Relaxed crystal structures

LiCa3Ni (P21/m), relaxed in r2SCAN:
{"group": "P2_1/m", "cell": {"a": 8.797, "b": 3.976, "c": 9.638, "beta": 116.28}, "sites": [["Li", "2e", 0.071, 0.25, 0.4144], ["Ca", "2e", 0.1861, 0.25, 0.9451], ["Ca", "2e", 0.6493, 0.25, 0.2784], ["Ca", "2e", 0.68, 0.25, 0.6909], ["Ni", "2e", 0.5341, 0.25, 0.9541]]}

LiCa3Ni (Pnma), relaxed in r2SCAN:
{"group": "Pnma", "cell": {"a": 15.25, "b": 4.014, "c": 9.424}, "sites": [["Ni", "4c", 0.2454, 0.25, 0.1375], ["Li", "4c", 0.4634, 0.25, 0.1132], ["Ca", "4c", 0.3225, 0.75, -0.0516], ["Ca", "4c", 0.342, 0.75, 0.3109], ["Ca", "4c", 0.1041, 0.75, 0.1378]]}

Ca3PdSi3 (Cmcm), relaxed in r2SCAN:
{"group": "Cmcm", "cell": {"a": 4.234, "b": 10.673, "c": 13.274}, "sites": [["Ca", "4c", 0, 0.0123, 0.25], ["Ca", "8f", 0, 0.276, 0.6038], ["Pd", "4a", 0, 0, 0], ["Si", "4c", 0, 0.3104, 0.25], ["Si", "8f", 0, 0.4346, 0.0909]]}

Pd2CuBe (P4/mmm), relaxed in r2SCAN:
{"group": "P4/mmm", "cell": {"a": 2.807, "c": 6.171}, "sites": [["Pd", "2g", 0, 0, 0.2763], ["Cu", "1c", 0.5, 0.5, 0], ["Be", "1d", 0.5, 0.5, 0.5]]}

Ba2Zn3In5 (Ibam), relaxed in r2SCAN:
{"group": "Ibam", "cell": {"a": 11.764, "b": 13.416, "c": 6.708}, "sites": [["Ba", "8j", 0.2464, 0.1269, 0], ["Zn", "4a", 0, 0, 0.25], ["Zn", "8j", 0.1355, 0.3787, 0], ["In", "4b", 0.5, 0, 0.25], ["In", "8g", 0, 0.2584, 0.25], ["In", "8j", 0.1336, 0.8825, 0]]}

Ni3RhZn4 (Pmmm), relaxed in r2SCAN:
{"group": "Pmmm", "cell": {"a": 3.014, "b": 4.005, "c": 7.983}, "sites": [["Ni", "1a", 0, 0, 0], ["Ni", "2r", 0, 0.5, 0.2441], ["Rh", "1c", 0, 0, 0.5], ["Zn", "1f", 0.5, 0.5, 0], ["Zn", "1h", 0.5, 0.5, 0.5], ["Zn", "2s", 0.5, 0, 0.242]]}

Ca3PdSi3 (C2/m), relaxed in r2SCAN:
{"group": "C2/m", "cell": {"a": 10.578, "b": 4.397, "c": 13.968, "beta": 111.07}, "sites": [["Ca", "4i", 0.0322, 0, 0.3778], ["Ca", "4i", 0.2473, 0, 0.2314], ["Ca", "4i", 0.897, 0, 0.0778], ["Pd", "4i", 0.7513, 0, 0.4039], ["Si", "4i", 0.3749, 0, 0.4633], ["Si", "4i", 0.5466, 0, 0.2311], ["Si", "4i", 0.6015, 0, 0.0765]]}
